Relaxed crystal structures

YHO (F-43m), relaxed in r2SCAN+D4:
{"group": "F-43m", "cell": {"a": 5.264}, "sites": [["Y", "4a", 0, 0, 0], ["O", "4c", 0.25, 0.25, 0.25], ["H", "4d", 0.75, 0.75, 0.75]]}

YOF (F-43m), relaxed in r2SCAN+D4:
{"group": "F-43m", "cell": {"a": 5.372}, "sites": [["Y", "4a", 0, 0, 0], ["O", "4c", 0.25, 0.25, 0.25], ["F", "4d", 0.75, 0.75, 0.75]]}

YSF (P213), relaxed in r2SCAN+D4:
{"group": "P2_13", "cell": {"a": 6.079}, "sites": [["Y", "4a", 0.0502, 0.0502, 0.0502], ["S", "4a", 0.3161, 0.3161, 0.3161], ["F", "4a", 0.6685, 0.6685, 0.6685]]}

YSF (P63mc), relaxed in r2SCAN+D4:
{"group": "P6_3mc", "cell": {"a": 3.992, "c": 16.836}, "sites": [["Y", "2a", 0, 0, 0], ["Y", "2b", "1/3", "2/3", 0.2497], ["S", "2b", "1/3", "2/3", 0.0863], ["S", "2b", "1/3", "2/3", 0.4129], ["F", "2a", 0, 0, 0.2286], ["F", "2b", "1/3", "2/3", 0.7701]]}

YHS (P213), relaxed in r2SCAN+D4:
{"group": "P2_13", "cell": {"a": 5.951}, "sites": [["Y", "4a", 0.0576, 0.0576, 0.0576], ["S", "4a", 0.3209, 0.3209, 0.3209], ["H", "4a", 0.6608, 0.6608, 0.6608]]}

YHS (P-6m2), relaxed in r2SCAN+D4:
{"group": "P-6m2", "cell": {"a": 3.731, "c": 3.737}, "sites": [["Y", "1a", 0, 0, 0], ["S", "1d", "1/3", "2/3", 0.5], ["H", "1e", "2/3", "1/3", 0]]}

YOI (R-3m), relaxed in rev-vdW-DF2:
{"group": "R-3m", "cell": {"a": 3.901, "c": 31.947}, "sites": [["Y", "6c", 0, 0, 0.2105], ["O", "6c", 0, 0, 0.1398], ["I", "6c", 0, 0, 0.388]]}

YOF (P21/c), relaxed in r2SCAN+D4:
{"group": "P2_1/c", "cell": {"a": 5.595, "b": 5.491, "c": 5.586, "beta": 99.66}, "sites": [["Y", "4e", 0.3046, 0.0245, 0.2139], ["O", "4e", 0.4637, 0.7522, 0.49], ["F", "4e", 0.0529, 0.3121, 0.3586]]}
